Relaxed point defects in Ge3N4 (P63/m)

Each is one defect in a periodic cell, named by the atoms that it adds and removes. Nearby atoms may have rearranged, and its site needn't be the most stable one. Unless it was free, the lattice is the bulk crystal's, which may come from another functional.

One N vacancy (Ge36N47, charge -3), loosely relaxed in r2SCAN:
83
Lattice="8.0433 0 -6.1605 -4.0217 6.9657 -6.1605 4.0217 6.9657 6.1605" pbc="T T T"
N 5.081 4.782 -8.488
N 1.501 7.127 -8.472
N 5.425 9.013 -8.407
N 6.651 2.583 -6.991
Ge 4.349 4.102 -6.939
N 2.596 4.792 -6.934
N 6.696 6.749 -6.911
N -1.439 6.833 -6.925
Ge 1.412 8.161 -6.941
Ge 6.33 8.569 -6.915
N 2.891 9.278 -6.908
N 6.637 11.809 -6.927
Ge 7.944 2.532 -5.384
N 8.114 4.504 -5.374
N 0.01 4.657 -5.421
N 5.077 4.788 -5.395
Ge 1.728 5.31 -5.396
Ge 6.704 5.667 -5.403
Ge -1.414 5.837 -5.393
N 1.487 7.149 -5.393
N 5.449 9.031 -5.36
Ge 3.766 9.781 -5.391
N 4.049 11.602 -5.384
Ge 5.746 12.298 -5.395
Ge -1.831 8.761 -4.014
Ge 2.248 1.644 -3.858
N 3.956 2.307 -3.936
Ge 4.332 4.103 -3.857
N 2.594 4.808 -3.857
N 6.703 6.746 -3.875
N -1.443 6.842 -3.868
Ge 9.485 8.136 -3.855
N 2.894 9.275 -3.86
Ge 8.33 11.098 -3.857
N 6.606 11.773 -3.862
Ge 5.429 1.212 -3.831
N 6.674 2.547 -3.778
Ge 1.409 8.151 -3.844
Ge 6.348 8.565 -3.846
N 8.043 9.278 -3.811
Ge 0.313 11.081 -3.837
N 0.02 9.299 -3.706
N 1.349 2.059 -2.355
N -0.001 4.657 -2.358
Ge -0.313 2.842 -2.295
Ge 7.768 2.792 -2.321
N 8.071 4.618 -2.265
N 5.086 4.794 -2.319
Ge 1.715 5.288 -2.316
Ge 9.769 5.295 -2.312
Ge -1.425 5.826 -2.347
Ge 6.648 5.762 -2.321
N 1.538 7.131 -2.313
N 9.556 7.133 -2.312
N 5.407 8.999 -2.325
Ge 3.737 9.798 -2.324
N 4.033 11.607 -2.326
N 1.141 11.656 -2.297
Ge 5.748 12.266 -2.308
Ge 2.608 12.79 -2.281
N 4.038 2.338 -0.934
Ge 4.317 4.122 -0.788
N 2.612 4.843 -0.769
N 6.629 6.771 -0.775
Ge 1.426 8.127 -0.776
Ge 9.467 8.179 -0.789
Ge 6.298 8.592 -0.775
N 2.856 9.307 -0.789
N 7.986 9.271 -0.781
Ge 0.298 11.083 -0.768
N -0.004 9.273 -0.696
Ge 2.183 1.779 -0.612
N 5.364 8.997 0.738
N 5.156 4.668 0.765
Ge 1.711 5.279 0.773
Ge 6.632 5.772 0.771
N 1.526 7.129 0.767
N 9.58 7.17 0.768
Ge 3.716 9.821 0.758
N 1.138 11.64 0.769
N 2.647 4.88 2.313
N 6.608 6.779 2.302
N 2.834 9.34 2.287

One N vacancy (Ge36N47, charge +1), loosely relaxed in r2SCAN:
83
Lattice="8.0433 0 -6.1605 -4.0217 6.9657 -6.1605 4.0217 6.9657 6.1605" pbc="T T T"
N 5.458 9.111 -8.589
N 5.181 4.641 -8.482
N 1.487 7.118 -8.46
Ge 4.321 4.103 -6.96
N 6.479 6.84 -6.978
Ge 6.332 8.685 -7.013
N 2.917 9.252 -6.958
N 6.935 2.239 -6.913
N 2.659 4.874 -6.912
N -1.462 6.789 -6.904
Ge 1.444 8.135 -6.93
N 6.6 11.777 -6.942
Ge 7.03 3.23 -5.396
N 5.376 4.459 -5.392
N 0.03 4.623 -5.377
N 8.024 4.733 -5.413
Ge 1.725 5.31 -5.389
Ge -1.41 5.755 -5.397
Ge 6.647 5.963 -5.405
N 1.479 7.135 -5.391
N 5.472 9.127 -5.431
Ge 3.746 9.79 -5.405
N 4.011 11.602 -5.394
Ge 5.724 12.243 -5.392
Ge -1.712 8.633 -4.027
N 6.926 2.236 -3.885
N 2.648 4.874 -3.861
N -1.476 6.794 -3.888
Ge 1.44 8.137 -3.853
Ge 6.334 8.685 -3.859
Ge 0.29 11.097 -3.851
Ge 8.334 11.097 -3.862
Ge 5.432 1.116 -3.843
Ge 2.316 1.65 -3.783
N 4.032 2.305 -3.844
Ge 4.312 4.102 -3.825
N 6.465 6.838 -3.834
Ge 9.491 8.143 -3.85
N 0.01 9.287 -3.849
N 2.915 9.253 -3.849
N 8.062 9.287 -3.846
N 6.621 11.788 -3.85
Ge 7.772 2.827 -2.352
N 8.02 4.647 -2.365
Ge -0.251 2.831 -2.281
N 0.006 4.654 -2.304
N 5.157 4.656 -2.304
Ge 1.726 5.308 -2.312
Ge 9.742 5.277 -2.327
Ge -1.43 5.811 -2.339
Ge 6.6 5.805 -2.307
N 1.462 7.133 -2.309
N 9.509 7.11 -2.331
N 5.479 9.148 -2.294
Ge 3.75 9.8 -2.302
N 1.128 11.646 -2.313
N 4.031 11.614 -2.277
Ge 5.749 12.256 -2.301
Ge 2.597 12.766 -2.296
N 1.45 2.127 -2.213
N 4.033 2.317 -0.779
Ge 4.313 4.124 -0.761
N 2.584 4.796 -0.767
N 6.576 6.796 -0.766
Ge 1.436 8.147 -0.777
Ge 9.463 8.081 -0.785
N 2.923 9.236 -0.757
N 0.011 9.294 -0.792
N 8.062 9.269 -0.762
Ge 0.28 11.106 -0.779
Ge 6.34 8.623 -0.75
Ge 2.312 1.657 -0.603
N 5.142 4.691 0.773
Ge 1.728 5.317 0.763
Ge 6.618 5.798 0.78
N 1.411 7.136 0.766
N 9.481 7.105 0.766
N 5.482 9.096 0.81
Ge 3.769 9.776 0.786
N 1.14 11.609 0.76
N 2.575 4.786 2.291
N 6.597 6.794 2.326
N 2.934 9.233 2.332

One N vacancy (Ge36N47, charge -1), loosely relaxed in r2SCAN:
83
Lattice="8.0433 0 -6.1605 -4.0217 6.9657 -6.1605 4.0217 6.9657 6.1605" pbc="T T T"
N 5.15 4.686 -8.484
N 1.513 7.108 -8.464
N 5.409 9.046 -8.511
N -1.401 6.734 -6.992
N 6.592 6.788 -6.952
Ge 6.305 8.613 -6.975
Ge 4.308 4.151 -6.937
N 2.581 4.81 -6.928
Ge 1.461 8.132 -6.937
N 2.925 9.245 -6.875
N 6.61 11.811 -6.926
N 7.075 2.252 -6.787
N 0.003 4.63 -5.384
N 8.075 4.622 -5.407
N 5.115 4.729 -5.399
Ge 1.707 5.307 -5.384
Ge -1.426 5.782 -5.436
Ge 6.635 5.765 -5.418
N 1.429 7.137 -5.389
N 5.454 9.077 -5.388
N 4.02 11.6 -5.382
Ge 5.726 12.272 -5.381
Ge 3.746 9.783 -5.343
Ge 7.886 2.784 -5.142
Ge -1.956 8.715 -4.123
N 3.983 2.318 -3.95
N -0.138 9.303 -3.954
Ge 4.313 4.12 -3.857
N -1.575 6.848 -3.94
N 6.647 6.784 -3.877
Ge 1.315 8.161 -3.864
Ge 6.361 8.609 -3.864
N 8.064 9.288 -3.861
Ge 0.246 11.093 -3.872
Ge 8.331 11.099 -3.862
N 6.615 11.775 -3.853
Ge 5.41 1.183 -3.811
Ge 2.29 1.646 -3.828
N 2.6 4.853 -3.848
Ge 9.503 8.156 -3.818
N 2.837 9.25 -3.827
N 6.699 2.496 -3.731
Ge -1.448 5.846 -2.373
N 1.472 2.126 -2.272
Ge 7.756 2.836 -2.257
N -0.018 4.673 -2.339
N 8.044 4.654 -2.285
N 5.1 4.766 -2.323
Ge 1.701 5.32 -2.315
Ge 9.744 5.327 -2.298
Ge 6.617 5.801 -2.324
N 1.416 7.157 -2.317
N 9.56 7.164 -2.272
N 5.462 9.047 -2.313
Ge 3.744 9.745 -2.299
N 1.111 11.604 -2.335
N 4.03 11.555 -2.348
Ge 5.726 12.244 -2.313
Ge 2.598 12.708 -2.346
Ge -0.217 2.837 -2.226
N 4.107 2.329 -0.99
Ge 4.306 4.131 -0.797
N 2.589 4.841 -0.767
N 6.614 6.795 -0.775
Ge 1.408 8.153 -0.769
Ge 6.38 8.625 -0.765
N -0.026 9.288 -0.801
N 8.102 9.294 -0.806
Ge 0.266 11.093 -0.785
Ge 2.391 1.633 -0.661
Ge 9.566 8.166 -0.717
N 2.892 9.253 -0.747
N 1.133 11.606 0.748
N 5.132 4.676 0.757
Ge 1.709 5.346 0.767
Ge 6.611 5.785 0.756
N 9.554 7.142 0.809
N 1.482 7.17 0.783
N 5.447 9.061 0.763
Ge 3.751 9.784 0.8
N 2.576 4.865 2.31
N 6.591 6.777 2.298
N 2.931 9.268 2.372

One N vacancy (Ge36N47, charge -2, atomic moments summing to 0.7 μB), loosely relaxed in r2SCAN:
83
Lattice="8.0433 0 -6.1605 -4.0217 6.9657 -6.1605 4.0217 6.9657 6.1605" pbc="T T T"
N 5.114 4.723 -8.474
N 1.48 7.143 -8.474
N 5.414 8.995 -8.362
N 6.825 2.428 -6.938
Ge 4.311 4.127 -6.932
N 2.583 4.816 -6.932
N 6.689 6.748 -6.904
N -1.465 6.836 -6.928
Ge 1.372 8.161 -6.938
Ge 6.341 8.569 -6.887
N 2.836 9.306 -6.918
N 6.622 11.8 -6.932
Ge 8.04 2.635 -5.397
N 8.129 4.543 -5.381
N -0.004 4.665 -5.412
N 5.105 4.743 -5.395
Ge 1.708 5.323 -5.394
Ge 6.695 5.681 -5.396
Ge -1.431 5.839 -5.389
N 1.475 7.157 -5.392
N 5.425 9.023 -5.356
Ge 3.738 9.775 -5.394
N 4.037 11.59 -5.391
Ge 5.735 12.28 -5.396
Ge 5.468 1.199 -3.855
Ge 2.299 1.646 -3.886
N 4.008 2.319 -3.905
N 6.858 2.386 -3.851
Ge 4.304 4.128 -3.861
N 2.587 4.831 -3.857
N 6.676 6.746 -3.868
N -1.457 6.837 -3.853
Ge 9.476 8.146 -3.852
Ge -1.859 8.738 -3.925
N 2.864 9.289 -3.854
Ge 8.324 11.098 -3.852
N 6.606 11.789 -3.854
Ge 1.384 8.156 -3.845
Ge 6.335 8.569 -3.844
N 8.03 9.28 -3.827
Ge 0.299 11.087 -3.843
N -0.023 9.302 -3.75
N 1.376 2.074 -2.407
Ge -0.291 2.832 -2.315
Ge 7.771 2.787 -2.306
N 8.066 4.612 -2.285
N -0.001 4.651 -2.343
N 5.128 4.713 -2.324
Ge 1.705 5.304 -2.313
Ge 9.759 5.301 -2.314
Ge -1.426 5.815 -2.332
Ge 6.644 5.759 -2.319
N 1.512 7.143 -2.313
N 9.54 7.139 -2.314
N 5.413 9.019 -2.322
Ge 3.734 9.804 -2.323
N 4.024 11.616 -2.319
N 1.131 11.654 -2.302
Ge 5.732 12.282 -2.312
Ge 2.595 12.789 -2.29
N 3.976 2.335 -0.851
Ge 4.308 4.12 -0.785
N 2.615 4.865 -0.776
N 6.615 6.773 -0.78
Ge 1.431 8.142 -0.775
Ge 9.494 8.166 -0.778
Ge 6.324 8.601 -0.786
N 2.869 9.307 -0.783
N 8.025 9.281 -0.785
Ge 0.288 11.094 -0.768
Ge 2.141 1.764 -0.694
N -0.002 9.282 -0.709
N 5.409 9.045 0.73
N 5.141 4.68 0.763
Ge 1.732 5.317 0.77
Ge 6.628 5.771 0.765
N 1.519 7.149 0.768
N 9.547 7.147 0.762
Ge 3.731 9.821 0.76
N 1.118 11.658 0.772
N 2.631 4.873 2.312
N 6.613 6.78 2.294
N 2.837 9.339 2.288

One Ge vacancy (Ge35N48, charge -4), loosely relaxed in r2SCAN:
83
Lattice="8.0433 0 -6.1605 -4.0217 6.9657 -6.1605 4.0217 6.9657 6.1605" pbc="T T T"
N 5.067 4.866 -8.509
N 1.54 7.085 -8.467
N 5.378 9.048 -8.532
N 6.445 2.725 -7.076
N -1.386 6.776 -6.951
Ge 6.293 8.611 -6.98
Ge 4.561 3.982 -6.942
N 2.665 4.69 -6.943
N 6.643 6.809 -6.936
Ge 1.471 8.134 -6.949
N 2.928 9.268 -6.934
N 6.616 11.773 -6.933
N 0.07 4.649 -5.443
N 5.041 4.861 -5.386
Ge 1.839 5.248 -5.399
Ge 6.696 5.723 -5.386
Ge -1.361 5.798 -5.401
N 1.548 7.11 -5.402
N 5.463 9.087 -5.398
Ge 3.756 9.799 -5.406
N 4.029 11.619 -5.361
Ge 5.741 12.283 -5.39
N 8.03 4.581 -5.348
N 3.914 2.23 -3.879
N -1.346 6.798 -3.865
Ge 1.432 8.122 -3.864
Ge -1.759 8.629 -3.949
Ge 6.359 8.618 -3.853
N 2.889 9.277 -3.866
Ge 8.35 11.117 -3.857
N 6.602 11.728 -3.867
Ge 5.452 1.19 -3.827
Ge 2.202 1.639 -3.808
Ge 4.508 3.977 -3.846
N 2.654 4.712 -3.843
N 6.634 6.809 -3.844
Ge 9.536 8.154 -3.841
N 0.003 9.27 -3.816
N 8.073 9.294 -3.821
Ge 0.269 11.082 -3.848
N 6.44 2.681 -3.689
Ge 7.689 2.862 -2.425
N 0.039 4.674 -2.37
N 5.051 4.828 -2.281
Ge 1.771 5.277 -2.338
Ge 9.752 5.298 -2.321
Ge -1.387 5.815 -2.32
Ge 6.612 5.803 -2.309
N 1.567 7.134 -2.317
N 9.611 7.134 -2.305
N 5.413 9.025 -2.313
Ge 3.737 9.793 -2.322
N 1.135 11.628 -2.311
N 4.055 11.593 -2.346
Ge 5.796 12.218 -2.274
Ge 2.623 12.737 -2.31
N 1.3 2.02 -2.247
Ge -0.354 2.893 -2.189
N 8.044 4.66 -2.212
N 4.039 2.304 -0.831
Ge 4.284 4.128 -0.773
N 2.585 4.82 -0.755
N 6.576 6.784 -0.753
Ge 1.435 8.127 -0.767
Ge 9.509 8.177 -0.768
N -0.018 9.274 -0.77
N 2.841 9.344 -0.785
Ge 0.291 11.086 -0.772
Ge 2.273 1.657 -0.697
Ge 6.286 8.611 -0.743
N 7.979 9.212 -0.724
N 1.344 2.072 0.755
N 5.156 4.634 0.774
Ge 1.606 5.249 0.77
Ge 6.602 5.778 0.774
N 9.636 7.149 0.776
N 1.634 7.165 0.775
N 5.327 8.954 0.782
Ge 3.715 9.827 0.775
N 1.147 11.662 0.754
N 2.606 4.843 2.307
N 6.537 6.767 2.317
N 2.866 9.381 2.323

One Ge vacancy (Ge35N48, charge -3, atomic moments summing to 0.7 μB), loosely relaxed in r2SCAN:
83
Lattice="8.0433 0 -6.1605 -4.0217 6.9657 -6.1605 4.0217 6.9657 6.1605" pbc="T T T"
N 5.063 4.849 -8.506
N 1.548 7.093 -8.473
N 5.386 9.034 -8.529
N 6.499 2.727 -7.038
Ge 1.475 8.138 -6.955
Ge 6.3 8.618 -6.981
Ge 4.497 4.006 -6.946
N 2.646 4.696 -6.94
N -1.38 6.772 -6.948
N 6.642 6.802 -6.936
N 2.921 9.294 -6.938
N 6.603 11.758 -6.935
N 0.062 4.646 -5.399
N 5.024 4.847 -5.386
Ge 1.82 5.258 -5.395
Ge -1.371 5.795 -5.398
Ge 6.618 5.765 -5.398
N 1.559 7.116 -5.406
N 5.457 9.062 -5.398
Ge 3.757 9.795 -5.408
N 4.032 11.615 -5.408
Ge 5.741 12.288 -5.391
N 8.028 4.586 -5.329
Ge -1.755 8.624 -3.952
N 3.92 2.232 -3.883
N -1.346 6.79 -3.858
N 6.651 6.798 -3.855
Ge 1.437 8.124 -3.867
Ge 6.361 8.62 -3.855
N 2.886 9.288 -3.867
Ge 8.341 11.118 -3.86
N 6.59 11.719 -3.866
Ge 5.465 1.202 -3.832
Ge 2.213 1.627 -3.814
Ge 4.473 3.983 -3.84
N 2.64 4.715 -3.841
Ge 9.536 8.164 -3.828
N 0.005 9.266 -3.812
N 8.072 9.294 -3.826
Ge 0.276 11.072 -3.846
N 6.474 2.677 -3.712
Ge 7.695 2.841 -2.431
N 8.05 4.661 -2.352
N 1.322 2.022 -2.253
N 5.047 4.822 -2.283
Ge 1.765 5.287 -2.337
Ge 9.757 5.315 -2.315
Ge -1.399 5.802 -2.322
Ge 6.605 5.793 -2.313
N 1.566 7.137 -2.316
N 9.612 7.147 -2.292
N 5.413 9.007 -2.318
Ge 3.74 9.786 -2.322
N 1.12 11.64 -2.31
N 4.052 11.587 -2.34
Ge 5.784 12.228 -2.28
Ge 2.621 12.733 -2.307
Ge -0.342 2.867 -2.183
N 0.039 4.671 -2.245
N 4.04 2.298 -0.833
Ge 4.294 4.112 -0.773
N 2.587 4.819 -0.757
N 6.592 6.773 -0.761
Ge 1.436 8.131 -0.767
Ge 9.529 8.2 -0.752
N -0.014 9.274 -0.766
N 2.846 9.337 -0.782
Ge 0.287 11.087 -0.772
Ge 2.275 1.652 -0.693
Ge 6.295 8.602 -0.748
N 7.985 9.219 -0.735
N 1.359 2.096 0.756
N 5.141 4.647 0.774
Ge 1.681 5.28 0.769
Ge 6.605 5.773 0.772
N 1.592 7.161 0.785
N 9.628 7.151 0.776
N 5.338 8.955 0.776
Ge 3.721 9.819 0.777
N 1.137 11.666 0.755
N 2.601 4.838 2.308
N 6.553 6.758 2.316
N 2.875 9.38 2.327

One interstitial N atom (Ge36N49, charge +1), loosely relaxed in r2SCAN:
85
Lattice="8.0433 0 -6.1605 -4.0217 6.9657 -6.1605 4.0217 6.9657 6.1605" pbc="T T T"
N 5.133 4.651 -8.478
N 1.569 7.087 -8.505
N 5.337 9.049 -8.432
N 6.861 2.337 -6.953
N 2.532 4.585 -7.005
Ge 1.633 7.999 -6.953
N 6.589 11.811 -6.954
Ge 4.307 4.091 -6.941
N -1.385 6.758 -6.92
N 6.565 6.782 -6.931
Ge 6.302 8.61 -6.933
N 2.814 9.391 -6.935
N 2.074 6.931 -5.529
Ge 7.705 2.848 -5.411
N -0.004 4.625 -5.383
N 8.018 4.647 -5.401
N 5.111 4.656 -5.383
Ge 1.753 5.13 -5.439
Ge -1.434 5.769 -5.375
Ge 6.578 5.784 -5.388
N 5.427 9.083 -5.397
Ge 3.748 9.843 -5.404
N 4.023 11.638 -5.41
Ge 5.733 12.281 -5.405
N 0.291 8.788 -5.045
Ge 1.695 7.963 -4.064
N -0.279 9.488 -3.983
Ge 5.459 1.156 -3.857
N 6.855 2.359 -3.859
N 6.53 6.782 -3.853
Ge 9.459 8.128 -3.897
Ge 6.318 8.613 -3.858
N 2.88 9.328 -3.863
N 8.028 9.275 -3.872
Ge 8.315 11.083 -3.862
N 6.601 11.755 -3.884
Ge 2.303 1.648 -3.83
Ge 4.304 4.093 -3.828
N 2.556 4.676 -3.849
N -1.49 6.781 -3.836
Ge -1.885 8.581 -3.818
N 4.023 2.282 -3.609
N 1.488 7.129 -2.433
N 1.414 2.075 -2.278
Ge -0.292 2.819 -2.314
Ge 7.708 2.887 -2.321
N -0.012 4.63 -2.313
N 5.118 4.656 -2.28
N 8.013 4.676 -2.324
Ge 1.7 5.265 -2.341
Ge 9.705 5.358 -2.311
Ge -1.445 5.774 -2.303
Ge 6.578 5.809 -2.301
N 9.448 7.171 -2.326
N 5.427 9.042 -2.316
Ge 3.747 9.786 -2.313
N 4.013 11.593 -2.331
N 1.093 11.69 -2.296
Ge 5.732 12.201 -2.342
Ge 2.6 12.744 -2.312
Ge 1.401 8.154 -0.872
N -0.038 9.294 -0.897
N 2.569 4.754 -0.781
N 6.557 6.802 -0.767
Ge 9.462 8.136 -0.78
Ge 6.323 8.634 -0.766
N 2.873 9.265 -0.79
Ge 0.251 11.107 -0.78
Ge 2.245 1.577 -0.728
Ge 4.321 4.138 -0.716
N 8.038 9.259 -0.657
N 4.08 2.189 -0.302
Ge 1.668 5.337 0.733
N 1.419 7.163 0.682
N 1.295 2.005 0.764
N 5.136 4.717 0.801
Ge 6.621 5.815 0.77
N 9.538 7.143 0.762
N 5.44 9.077 0.786
Ge 3.724 9.771 0.763
N 1.119 11.614 0.758
Ge 4.231 4.304 2.329
N 2.561 5.038 2.3
N 6.607 6.792 2.319
N 2.889 9.241 2.303

One interstitial N atom (Ge36N49, charge +3), loosely relaxed in r2SCAN:
85
Lattice="8.0433 0 -6.1605 -4.0217 6.9657 -6.1605 4.0217 6.9657 6.1605" pbc="T T T"
N 1.449 7.101 -8.45
N 5.493 9.189 -8.52
N 5.146 4.678 -8.45
N 6.898 2.208 -6.953
Ge 4.236 4.139 -6.958
N 6.53 6.879 -6.953
Ge 6.386 8.731 -7.001
N 2.91 9.283 -6.95
N 6.614 11.772 -6.956
N 2.533 4.79 -6.946
N -1.399 6.781 -6.935
Ge 1.471 8.111 -6.923
N 8.343 4.644 -5.539
Ge 7.664 1.704 -5.401
N 4.955 4.853 -5.412
Ge 1.703 5.291 -5.389
Ge -1.395 5.801 -5.379
Ge 5.693 6.502 -5.396
N 1.549 7.125 -5.388
N 5.372 8.788 -5.392
Ge 3.746 9.789 -5.397
N 4.083 11.604 -5.441
Ge 5.786 12.28 -5.403
N 0.005 4.64 -5.335
N 7.48 4.564 -4.837
Ge 2.294 1.65 -3.859
N 4.001 2.341 -3.893
Ge 1.458 8.123 -3.86
N 0.026 9.274 -3.879
N 2.887 9.292 -3.856
N 8.081 9.337 -3.862
Ge 8.354 11.151 -3.855
N 6.597 11.727 -3.858
Ge 5.363 1.154 -3.788
N 6.926 2.161 -3.822
Ge 4.258 4.148 -3.845
N 2.548 4.809 -3.827
N -1.416 6.772 -3.812
N 6.513 6.88 -3.829
Ge 9.495 8.186 -3.842
Ge -1.66 8.591 -3.845
Ge 6.38 8.734 -3.778
Ge 0.362 11.063 -3.849
N 5.226 4.616 -2.363
N 8.062 4.644 -2.399
N 9.438 7.116 -2.356
N 1.446 2.103 -2.299
Ge -0.243 2.832 -2.275
Ge 7.781 2.833 -2.338
Ge 1.706 5.329 -2.297
Ge 9.766 5.302 -2.335
Ge -1.423 5.777 -2.264
Ge 6.637 5.799 -2.347
N 1.456 7.154 -2.301
N 5.437 9.124 -2.277
Ge 3.731 9.813 -2.306
N 4.014 11.601 -2.348
N 1.147 11.682 -2.325
Ge 5.707 12.241 -2.323
Ge 2.632 12.771 -2.325
N 0.014 4.643 -2.126
Ge 2.375 1.627 -0.795
N 4.065 2.306 -0.764
Ge 4.413 4.093 -0.81
N 2.738 4.89 -0.828
N 6.676 6.787 -0.786
Ge 9.384 8.127 -0.837
Ge 1.438 8.194 -0.797
Ge 6.299 8.606 -0.752
N 2.884 9.311 -0.764
N 0.032 9.354 -0.752
Ge 0.319 11.165 -0.782
N 8.009 9.294 -0.739
Ge 2.212 5.564 0.732
N 1.408 1.987 0.758
N 5.166 4.697 0.757
Ge 6.656 5.782 0.756
N 1.502 7.201 0.759
N 9.834 7.211 0.763
N 5.404 9.027 0.779
Ge 3.74 9.808 0.784
N 1.102 11.738 0.768
N 2.677 4.86 2.303
N 6.719 6.806 2.285
N 2.902 9.311 2.343

One interstitial N atom (Ge36N49, charge -1), loosely relaxed in r2SCAN:
85
Lattice="8.0433 0 -6.1605 -4.0217 6.9657 -6.1605 4.0217 6.9657 6.1605" pbc="T T T"
N 5.165 4.655 -8.486
N 5.528 9.275 -8.54
N 1.135 7.061 -8.438
N 2.959 9.226 -7.081
N 6.972 2.051 -6.967
N 2.59 4.885 -6.951
N 6.537 6.86 -6.962
Ge 1.473 8.147 -6.989
Ge 6.323 8.705 -6.992
Ge 4.287 4.17 -6.95
N -1.558 6.786 -6.941
N 6.669 11.918 -6.94
Ge 3.716 9.798 -5.499
N 5.087 4.781 -5.429
Ge 1.715 5.321 -5.396
Ge -1.431 5.811 -5.393
Ge 6.537 5.922 -5.381
N 1.447 7.146 -5.431
N 5.475 9.205 -5.441
Ge 5.689 12.251 -5.421
Ge 7.74 2.194 -5.311
N -0.001 4.662 -5.348
N 3.983 11.598 -5.286
N 8.016 4.908 -4.958
N 7.541 3.727 -4.396
Ge 2.354 1.704 -3.876
N 4.089 2.338 -3.892
Ge 4.331 4.161 -3.871
Ge 1.452 8.131 -3.887
Ge 9.455 8.174 -3.885
Ge -1.649 8.644 -3.864
Ge 6.307 8.703 -3.871
N 2.953 9.188 -3.913
N 0.05 9.3 -3.883
N 8.032 9.33 -3.881
Ge 0.299 11.114 -3.861
Ge 8.307 11.14 -3.866
N 6.611 11.874 -3.866
Ge 5.403 1.035 -3.849
N 2.596 4.845 -3.847
N -1.454 6.799 -3.843
N 6.355 6.877 -3.822
N 7.181 1.378 -3.739
Ge 7.763 2.909 -2.589
N 9.37 7.146 -2.376
Ge 3.722 9.795 -2.356
N 1.496 2.202 -2.329
Ge -0.255 2.796 -2.285
N 5.176 4.664 -2.325
Ge 1.705 5.301 -2.299
Ge 9.725 5.323 -2.312
Ge -1.431 5.801 -2.302
Ge 6.626 5.836 -2.311
N 1.433 7.135 -2.336
N 5.48 9.237 -2.322
N 1.17 11.609 -2.327
N 3.983 11.591 -2.286
Ge 5.683 12.254 -2.318
Ge 2.603 12.784 -2.331
N -0.014 4.627 -2.163
N 8.041 4.709 -1.994
Ge 2.386 1.657 -0.811
N 4.07 2.338 -0.794
Ge 4.316 4.15 -0.785
N 2.606 4.876 -0.757
N 6.45 6.842 -0.778
Ge 9.388 8.101 -0.814
Ge 1.422 8.161 -0.804
Ge 6.317 8.675 -0.789
N 2.929 9.229 -0.791
N 0.008 9.324 -0.797
N 8.034 9.325 -0.794
Ge 0.292 11.133 -0.787
N 1.532 2.135 0.722
Ge 6.615 5.828 0.75
N 9.259 7.08 0.709
N 1.447 7.176 0.734
N 5.175 4.657 0.755
Ge 1.718 5.34 0.799
N 5.483 9.188 0.763
Ge 3.744 9.813 0.761
N 1.156 11.617 0.765
N 2.639 4.907 2.323
N 6.493 6.826 2.293
N 2.925 9.246 2.313

One interstitial N atom (Ge36N49, charge -3), loosely relaxed in r2SCAN:
85
Lattice="8.0433 0 -6.1605 -4.0217 6.9657 -6.1605 4.0217 6.9657 6.1605" pbc="T T T"
N 5.179 4.68 -8.48
N 5.353 8.86 -8.498
N 1.469 7.192 -8.434
N 2.636 4.874 -6.959
N 6.856 2.393 -6.919
Ge 4.34 4.088 -6.94
N -1.415 6.819 -6.916
N 6.65 6.879 -6.934
Ge 1.458 8.186 -6.906
Ge 6.377 8.874 -6.921
N 2.879 9.356 -6.928
N 6.435 10.912 -6.885
Ge 5.868 12.363 -5.555
Ge 7.755 2.864 -5.391
N 0.035 4.644 -5.401
N 5.162 4.696 -5.401
N 8.06 4.673 -5.379
Ge 1.748 5.321 -5.408
Ge -1.409 5.782 -5.398
Ge 6.621 5.848 -5.426
N 1.524 7.16 -5.381
N 5.323 8.851 -5.362
Ge 3.776 9.846 -5.387
N 4.112 11.642 -5.384
N 8 9.363 -3.997
N 6.904 2.332 -3.853
N 2.614 4.849 -3.856
N -1.388 6.783 -3.867
N 6.535 6.782 -3.851
Ge 9.411 8.186 -3.877
Ge 6.322 8.608 -3.856
Ge 8.314 11.163 -3.867
N 6.669 11.964 -3.894
Ge 5.412 1.221 -3.827
Ge 2.339 1.69 -3.82
Ge 4.344 4.193 -3.831
Ge 1.462 8.157 -3.835
Ge -1.708 8.606 -3.847
N 0.007 9.286 -3.847
N 2.889 9.341 -3.834
Ge 0.316 11.108 -3.832
N 4.017 2.4 -3.712
N 9.095 7.161 -2.439
N 1.432 2.167 -2.285
Ge -0.294 2.852 -2.286
Ge 7.804 2.857 -2.314
N 0.01 4.662 -2.317
N 5.21 4.712 -2.299
N 8.152 4.653 -2.287
Ge 1.736 5.281 -2.298
Ge -1.416 5.846 -2.278
Ge 6.747 5.819 -2.303
N 1.616 7.113 -2.336
N 5.512 9.154 -2.299
Ge 3.793 9.833 -2.305
N 1.15 11.602 -2.268
N 4.045 11.653 -2.306
Ge 5.761 12.334 -2.346
Ge 2.576 12.768 -2.287
Ge 9.905 5.396 -2.143
Ge 2.334 1.688 -0.754
N 10.802 6.371 -0.768
N 6.464 6.791 -0.757
Ge 9.616 7.932 -0.766
Ge 1.553 8.075 -0.782
Ge 6.424 8.635 -0.764
N 0.157 9.184 -0.84
N 3.005 9.224 -0.764
N 8.13 9.257 -0.779
Ge 0.253 11.02 -0.756
N 4.041 2.36 -0.71
Ge 4.368 4.178 -0.749
N 2.623 4.841 -0.735
N 1.421 2.131 0.776
N 5.218 4.68 0.803
Ge 1.742 5.31 0.84
Ge 6.719 5.836 0.799
N 1.567 7.138 0.778
N 5.523 9.145 0.783
Ge 3.794 9.788 0.788
N 1.164 11.614 0.751
N 9.076 7.164 0.903
N 2.916 9.241 2.322
N 2.642 4.863 2.379
N 6.462 6.813 2.353
